Relaxed structures from a DFT study of the aqueous oxidation of the Ge-Si bond of Ge(OH)2F-SiH3 (a cluster model of SiGe) by HO2⁻; 3 further explicit waters, multistep oxidation

They can include metastable forms and fragments. Learned potentials proposed many of the starting structures.

The reactants' complex (1 F, 1 Ge, 12 H, 7 O and 1 Si atoms, charge -1, singlet), relaxed in B3LYP-D4 in a continuum of water:
22
pbc="F F F"
O -0.336 0.333 -0.573
Ge -0.528 -1.127 0.35
O 1.082 -1.881 0.648
F -1.004 -0.594 2.024
Si -2.165 -2.748 -0.295
O 2.135 0.743 -1.261
O 2.824 0.17 -0.127
O -0.158 2.571 0.822
O -2.068 0.517 -2.587
O 2.391 2.139 1.631
H 1.154 0.576 -1.033
H 1.789 -1.226 0.432
H -1.864 -3.19 -1.677
H -3.498 -2.105 -0.233
H -2.097 -3.894 0.643
H 2.731 0.886 0.569
H -0.821 2.549 1.528
H -0.289 1.714 0.311
H -1.701 -0.029 -3.297
H -1.403 0.444 -1.842
H 2.388 1.819 2.546
H 1.439 2.334 1.419

The products' complex (1 F, 1 Ge, 12 H, 7 O and 1 Si atoms, charge -1, singlet), relaxed in B3LYP-D4 in a continuum of water:
22
pbc="F F F"
O 0.168 1.659 -0.584
Ge 1.158 0.166 -0.297
O 2.44 -0.32 -1.47
F 2.415 1.211 0.626
Si -0.09 -1.629 -2.645
O 0.914 -0.752 1.249
O -0.112 -0.88 -1.189
O -2.486 -0.949 0.273
O -1.953 1.646 1.277
O -0.218 0.724 3.274
H 0.263 0.193 2.592
H 3.277 0.115 -1.241
H 0.249 -0.697 -3.752
H 0.869 -2.764 -2.682
H -1.453 -2.169 -2.891
H -1.668 -0.986 -0.27
H -2.427 -0.061 0.689
H -1.416 1.406 2.066
H 0.263 -1.457 1.097
H 0.663 2.43 -0.263
H -1.278 1.728 0.568
H 0.423 1.387 3.572

An intermediate (1 F, 1 Ge, 12 H, 7 O and 1 Si atoms, charge -1, singlet), relaxed in B3LYP-D4 in a continuum of water:
22
pbc="F F F"
O 0.727 1.263 0.44
Ge -0.915 1.837 1.18
O -1.279 2.898 -0.362
F -1.914 0.317 0.499
Si 1.463 -1.408 2.86
O 0.357 1.059 -2.409
O -0.604 2.075 -2.765
O 0.885 -2.644 -0.799
O 1.733 -0.969 1.293
O -1.218 -0.979 -1.682
H 0.7 1.23 -0.541
H -2.111 3.39 -0.275
H 2.157 -0.497 3.808
H 1.993 -2.782 3.021
H 0.011 -1.395 3.183
H 1.35 -0.086 0.963
H 1.216 -2.09 -0.059
H 0.123 -2.137 -1.149
H -0.896 2.425 -1.865
H -1.993 -1.232 -2.206
H -1.566 -0.53 -0.869
H -0.219 0.256 -2.268

An intermediate (1 F, 1 Ge, 12 H, 7 O and 1 Si atoms, charge -1, singlet), relaxed in B3LYP-D4 in a continuum of water:
22
pbc="F F F"
O -0.184 2.764 -1.439
Ge 1.333 1.749 -1.958
O 1.636 1.328 -0.133
F 0.304 0.143 -2.299
Si 1.404 -2.56 0.723
O -1.14 -2.49 0.754
O 0.012 -1.887 1.411
O 0.01 0.901 1.984
O -1.846 -0.625 -0.916
O -2.026 1.821 0.327
H -0.521 3.279 -2.189
H -0.119 -0.065 1.919
H 2.49 -1.876 1.458
H 1.448 -2.271 -0.726
H 1.418 -4.021 0.959
H 2.489 0.879 -0.026
H -1.409 1.542 1.044
H 0.634 1.09 1.234
H -1.427 -1.749 0.116
H -1.054 -0.398 -1.46
H -1.413 2.223 -0.342
H -2.038 0.221 -0.439

An intermediate (1 F, 1 Ge, 12 H, 7 O and 1 Si atoms, charge -1, singlet), relaxed in B3LYP-D4 in a continuum of water:
22
pbc="F F F"
O 1.676 0.024 -2.316
Ge 1.307 -0.212 -0.555
O 0.092 -1.573 -0.291
F 2.722 -1.492 -0.495
Si 2.225 0.944 1.332
O -0.855 1.167 -1.931
O -0.16 1.116 -0.655
O -1.957 1.4 1.319
O -1.105 -1.12 2.227
O -2.295 -1.098 -1.467
H 0.941 0.544 -2.692
H 0.548 -2.43 -0.313
H 2.548 -0.05 2.385
H 3.474 1.619 0.896
H 1.283 1.953 1.871
H -1.461 -1.428 -1.047
H -1.295 1.337 0.578
H -1.659 2.149 1.856
H -0.675 -1.373 1.383
H -1.452 -0.221 2.034
H -1.478 0.395 -1.867
H -2.421 -1.652 -2.252

An intermediate (1 F, 1 Ge, 12 H, 7 O and 1 Si atoms, charge -1, singlet), relaxed in B3LYP-D4 in a continuum of water:
22
pbc="F F F"
O 1.15 1.317 1.174
Ge -0.336 1.829 0.289
O 0.405 2.136 -1.356
F -0.416 3.542 0.888
Si -2.437 0.604 0.658
O -1.521 -0.962 0.199
O -1.403 -1.184 -1.23
O 0.786 -1.445 1.468
O 1.056 -0.48 -2.098
O 2.846 -1.615 -0.306
H 1.102 0.361 1.401
H -0.262 2.404 -2.009
H -2.539 -0.057 1.998
H -3.055 1.94 1.111
H -3.376 0.392 -0.482
H -0.461 -0.939 -1.451
H 0.629 -1.915 2.299
H -0.099 -1.366 1.014
H 1.758 -0.834 -1.502
H 0.99 0.48 -1.898
H 3.034 -2.531 -0.561
H 2.151 -1.679 0.392

An intermediate (1 F, 1 Ge, 12 H, 7 O and 1 Si atoms, charge -1, singlet), relaxed in B3LYP-D4 in a continuum of water:
22
pbc="F F F"
O 1.806 -0.752 2.12
Ge 1.946 -2.249 0.985
O 1.039 -1.209 -0.541
F 0.295 -2.872 1.579
Si 0.034 2.469 -0.38
O -0.421 0.756 0.315
O -0.433 0.666 1.765
O -2.517 -0.675 -0.591
O 1.549 2.279 0.379
O -0.899 -2.441 -1.892
H -1.585 -1.862 -1.469
H 0.49 -0.415 -0.208
H -1.093 3.055 0.413
H 0.447 3.792 -1.072
H -0.312 1.759 -1.659
H 0.398 -1.757 -1.084
H -3.057 -0.11 -1.165
H -1.794 -0.082 -0.249
H 0.428 0.195 1.953
H 2.128 3.037 0.214
H -1.085 -3.336 -1.569
H 2.635 -0.248 2.155
